Relaxed structures: Fm-3m ScN(100) on Pna21 MgSiN2(100)

6 cells of ScN(100) on 2 of MgSiN2(100), with [011] along [010]; the film is strained by +4.1% and +1.2% in the plane and −0.9% along its normal. The learned potential PET-MAD placed the film on the substrate, for up to three pairs of terminations. DFT then relaxed up to 6 Å on each side of the interface, with the rest of the substrate held and the rest of the film rigid, and the same atoms of each slab alone.

The interface (28 Mg, 116 N, 60 Sc and 28 Si atoms), relaxed in r2SCAN+rVV10:
232
Lattice="0 6.4453 0 -9.9478 0 0 0 0 51.84" pbc="T T F"
N -9.553 5.487 6.542
N -4.579 5.487 6.542
Mg -7.543 5.611 6.589
Mg -2.569 5.611 6.589
N -9.253 2.598 6.889
N -4.279 2.598 6.889
Si -7.636 2.469 7.104
Si -2.662 2.469 7.104
N -6.752 3.856 7.333
N -1.778 3.856 7.333
Mg -4.978 0.757 7.44
Mg -0.004 0.757 7.44
Si -4.991 4.114 7.395
Si -0.017 4.114 7.395
N -7.063 0.973 7.639
N -2.089 0.973 7.639
N -9.584 4.202 9.162
N -4.61 4.202 9.162
Mg -7.463 4.057 9.339
Mg -2.489 4.057 9.339
Si -7.539 0.785 9.368
Si -2.565 0.785 9.368
N -9.252 0.611 9.455
N -4.278 0.611 9.455
N -6.755 5.838 9.983
N -1.781 5.838 9.983
Mg -4.976 2.423 10.141
Mg -0.002 2.423 10.141
Si -5.024 5.625 10.077
Si -0.05 5.625 10.077
N -7.082 2.216 10.273
N -2.108 2.216 10.273
N -9.565 5.444 11.769
N -4.591 5.444 11.769
Mg -7.463 5.654 11.901
Mg -2.489 5.654 11.901
Si -7.525 2.414 11.972
Si -2.551 2.414 11.972
N -9.254 2.606 12.085
N -4.28 2.606 12.085
N -6.767 3.839 12.599
N -1.793 3.839 12.599
Si -5.038 4.031 12.712
Si -0.065 4.031 12.712
Mg -4.976 0.792 12.783
Mg -0.003 0.792 12.783
N -7.078 1.001 12.915
N -2.104 1.001 12.915
N -9.565 4.224 14.399
N -4.591 4.224 14.399
Mg -7.463 4.014 14.531
Mg -2.489 4.014 14.531
Si -7.525 0.809 14.603
Si -2.551 0.809 14.603
N -9.254 0.616 14.715
N -4.28 0.616 14.715
N -6.767 5.829 15.23
N -1.793 5.829 15.23
Si -5.038 5.637 15.342
Si -0.065 5.637 15.342
Mg -4.976 2.431 15.414
Mg -0.003 2.431 15.414
N -7.078 2.221 15.546
N -2.104 2.221 15.546
N -9.565 5.444 17.03
N -4.591 5.444 17.03
Si -7.525 2.414 17.233
Si -2.551 2.414 17.233
Mg -7.463 5.654 17.162
Mg -2.489 5.654 17.162
N -9.254 2.606 17.346
N -4.28 2.606 17.346
N -6.767 3.839 17.86
N -1.793 3.839 17.86
Mg -4.976 0.792 18.044
Mg -0.003 0.792 18.044
Si -5.038 4.031 17.973
Si -0.065 4.031 17.973
N -7.078 1.001 18.176
N -2.104 1.001 18.176
N -9.578 4.234 19.652
N -4.577 4.241 19.688
Si -7.506 0.795 19.833
Mg -7.466 3.98 19.764
Mg -2.493 4.048 19.788
Si -2.57 0.814 19.892
N -4.293 0.621 20.008
N -9.249 0.65 19.974
N -6.762 5.797 20.437
N -1.8 5.84 20.516
Si -5.042 5.65 20.632
Si -0.066 5.661 20.588
N -6.957 2.196 20.704
Mg -0.122 2.445 20.654
Mg -4.817 2.473 20.787
N -2.239 2.266 20.851
N -9.504 5.472 22.229
Si -7.538 2.329 22.306
Mg -7.467 5.545 22.303
N -4.671 5.514 22.413
N -9.194 2.695 22.46
Mg -2.435 5.594 22.533
Si -2.405 2.33 22.653
N -4.191 2.696 22.999
N -6.826 3.702 23.036
Mg -9.617 0.879 23.23
N -1.586 3.759 23.217
Si -9.845 4.106 23.187
N -7.351 0.893 23.267
N -1.742 0.897 23.357
Mg -5.315 0.967 23.371
Si -5.217 4.14 23.372
N -9.308 4.438 24.914
Sc -7.63 2.954 25.099
N -5.569 4.549 25.131
Sc -7.539 6.384 25.272
N -9.281 1.274 25.402
Sc -1.151 2.95 25.36
Sc -1.178 6.295 25.375
N -5.736 1.271 25.488
Sc -4.169 2.865 25.572
N -2.607 4.662 25.635
N -2.689 1.407 25.734
Sc -4.148 6.152 25.665
Sc -9.245 1.354 27.529
N -7.581 3.02 27.479
N -7.575 6.173 27.506
Sc -5.938 1.357 27.608
N -0.91 2.997 27.626
Sc -5.927 4.543 27.621
Sc -9.224 4.567 27.579
N -0.919 6.202 27.636
N -4.31 2.98 27.699
Sc -2.542 4.57 27.702
N -4.286 6.155 27.714
Sc -2.55 1.359 27.752
N -9.207 1.361 29.836
N -5.948 1.355 29.844
Sc -7.581 2.961 29.83
N -9.216 4.58 29.792
N -5.943 4.578 29.818
Sc -7.575 6.202 29.825
Sc -0.911 6.193 29.849
N -2.595 1.367 29.896
Sc -4.267 2.966 29.854
Sc -0.91 2.974 29.853
N -2.585 4.584 29.888
Sc -4.269 6.182 29.859
Sc -9.229 1.359 32.055
Sc -5.913 1.359 32.055
Sc -2.597 1.359 32.055
N -7.571 2.971 32.055
N -4.255 2.971 32.055
N -0.939 2.971 32.055
Sc -9.229 4.582 32.055
Sc -5.913 4.582 32.055
Sc -2.597 4.582 32.055
N -7.571 6.193 32.055
N -4.255 6.193 32.055
N -0.939 6.193 32.055
N -9.229 1.359 34.286
N -5.913 1.359 34.286
N -2.597 1.359 34.286
Sc -7.571 2.971 34.286
Sc -4.255 2.971 34.286
Sc -0.939 2.971 34.286
N -9.229 4.582 34.286
N -5.913 4.582 34.286
N -2.597 4.582 34.286
Sc -7.571 6.193 34.286
Sc -4.255 6.193 34.286
Sc -0.939 6.193 34.286
Sc -9.229 1.359 36.516
Sc -5.913 1.359 36.516
Sc -2.597 1.359 36.516
N -7.571 2.971 36.516
N -4.255 2.971 36.516
N -0.939 2.971 36.516
Sc -9.229 4.582 36.516
Sc -5.913 4.582 36.516
Sc -2.597 4.582 36.516
N -7.571 6.193 36.516
N -4.255 6.193 36.516
N -0.939 6.193 36.516
N -9.229 1.359 38.747
N -5.913 1.359 38.747
N -2.597 1.359 38.747
Sc -7.571 2.971 38.747
Sc -4.255 2.971 38.747
Sc -0.939 2.971 38.747
N -9.229 4.582 38.747
N -5.913 4.582 38.747
N -2.597 4.582 38.747
Sc -7.571 6.193 38.747
Sc -4.255 6.193 38.747
Sc -0.939 6.193 38.747
Sc -9.229 1.359 40.978
Sc -5.913 1.359 40.978
Sc -2.597 1.359 40.978
N -7.571 2.971 40.978
N -4.255 2.971 40.978
N -0.939 2.971 40.978
Sc -9.229 4.582 40.978
Sc -5.913 4.582 40.978
Sc -2.597 4.582 40.978
N -7.571 6.193 40.978
N -4.255 6.193 40.978
N -0.939 6.193 40.978
N -9.231 1.358 43.193
N -5.915 1.358 43.193
N -2.599 1.358 43.193
Sc -7.568 2.971 43.178
Sc -4.252 2.971 43.178
Sc -0.936 2.971 43.178
N -9.231 4.58 43.193
N -5.915 4.58 43.193
N -2.599 4.58 43.193
Sc -7.568 6.194 43.178
Sc -4.252 6.194 43.178
Sc -0.936 6.194 43.178
Sc -9.229 1.358 45.316
Sc -5.913 1.358 45.316
Sc -2.597 1.358 45.316
N -7.571 2.968 45.347
N -4.255 2.968 45.347
N -0.939 2.968 45.347
Sc -9.229 4.581 45.316
Sc -5.913 4.581 45.316
Sc -2.597 4.581 45.316
N -7.571 6.191 45.347
N -4.255 6.191 45.347
N -0.939 6.191 45.347

The strained slab of Fm-3m ScN(100) alone (60 N and 60 Sc atoms), relaxed in r2SCAN+rVV10:
120
Lattice="0 6.4453 0 -9.9478 0 0 0 0 33.6" pbc="T T F"
N -9.224 1.385 6.859
N -5.908 1.385 6.859
N -2.592 1.385 6.859
Sc -7.566 2.996 6.869
Sc -4.25 2.996 6.869
Sc -0.934 2.996 6.869
N -9.224 4.607 6.859
N -5.908 4.607 6.859
N -2.592 4.607 6.859
Sc -7.566 6.219 6.869
Sc -4.25 6.219 6.869
Sc -0.934 6.219 6.869
Sc -9.224 1.385 9.011
Sc -5.908 1.385 9.011
Sc -2.592 1.385 9.011
N -7.566 2.996 9.004
N -4.25 2.996 9.004
N -0.934 2.996 9.004
Sc -9.224 4.607 9.011
Sc -5.908 4.607 9.011
Sc -2.592 4.607 9.011
N -7.566 6.219 9.004
N -4.25 6.219 9.004
N -0.934 6.219 9.004
N -9.224 1.385 11.23
N -5.908 1.385 11.23
N -2.592 1.385 11.23
Sc -7.566 2.996 11.229
Sc -4.25 2.996 11.229
Sc -0.934 2.996 11.229
N -9.224 4.607 11.23
N -5.908 4.607 11.23
N -2.592 4.607 11.23
Sc -7.566 6.218 11.229
Sc -4.25 6.218 11.229
Sc -0.934 6.218 11.229
Sc -9.224 1.385 13.436
Sc -5.908 1.385 13.436
Sc -2.592 1.385 13.436
N -7.566 2.996 13.436
N -4.25 2.996 13.436
N -0.934 2.996 13.436
Sc -9.224 4.607 13.436
Sc -5.908 4.607 13.436
Sc -2.592 4.607 13.436
N -7.566 6.219 13.436
N -4.25 6.219 13.436
N -0.934 6.219 13.436
N -9.224 1.385 15.666
N -5.908 1.385 15.666
N -2.592 1.385 15.666
Sc -7.566 2.996 15.666
Sc -4.25 2.996 15.666
Sc -0.934 2.996 15.666
N -9.224 4.607 15.666
N -5.908 4.607 15.666
N -2.592 4.607 15.666
Sc -7.566 6.219 15.666
Sc -4.25 6.219 15.666
Sc -0.934 6.219 15.666
Sc -9.224 1.385 17.897
Sc -5.908 1.385 17.897
Sc -2.592 1.385 17.897
N -7.566 2.996 17.897
N -4.25 2.996 17.897
N -0.934 2.996 17.897
Sc -9.224 4.607 17.897
Sc -5.908 4.607 17.897
Sc -2.592 4.607 17.897
N -7.566 6.219 17.897
N -4.25 6.219 17.897
N -0.934 6.219 17.897
N -9.224 1.385 20.128
N -5.908 1.385 20.128
N -2.592 1.385 20.128
Sc -7.566 2.996 20.128
Sc -4.25 2.996 20.128
Sc -0.934 2.996 20.128
N -9.224 4.607 20.128
N -5.908 4.607 20.128
N -2.592 4.607 20.128
Sc -7.566 6.219 20.128
Sc -4.25 6.219 20.128
Sc -0.934 6.219 20.128
Sc -9.224 1.385 22.359
Sc -5.908 1.385 22.359
Sc -2.592 1.385 22.359
N -7.566 2.996 22.359
N -4.25 2.996 22.359
N -0.934 2.996 22.359
Sc -9.224 4.607 22.359
Sc -5.908 4.607 22.359
Sc -2.592 4.607 22.359
N -7.566 6.219 22.359
N -4.25 6.219 22.359
N -0.934 6.219 22.359
N -9.226 1.383 24.574
N -5.91 1.383 24.574
N -2.594 1.383 24.574
Sc -7.563 2.997 24.559
Sc -4.247 2.997 24.559
Sc -0.932 2.997 24.559
N -9.226 4.606 24.574
N -5.91 4.606 24.574
N -2.594 4.606 24.574
Sc -7.563 6.219 24.559
Sc -4.247 6.219 24.559
Sc -0.932 6.219 24.559
Sc -9.224 1.384 26.697
Sc -5.909 1.384 26.697
Sc -2.592 1.384 26.697
N -7.567 2.994 26.727
N -4.251 2.994 26.727
N -0.935 2.994 26.727
Sc -9.224 4.606 26.697
Sc -5.909 4.606 26.697
Sc -2.592 4.606 26.697
N -7.567 6.216 26.727
N -4.251 6.216 26.727
N -0.935 6.216 26.727
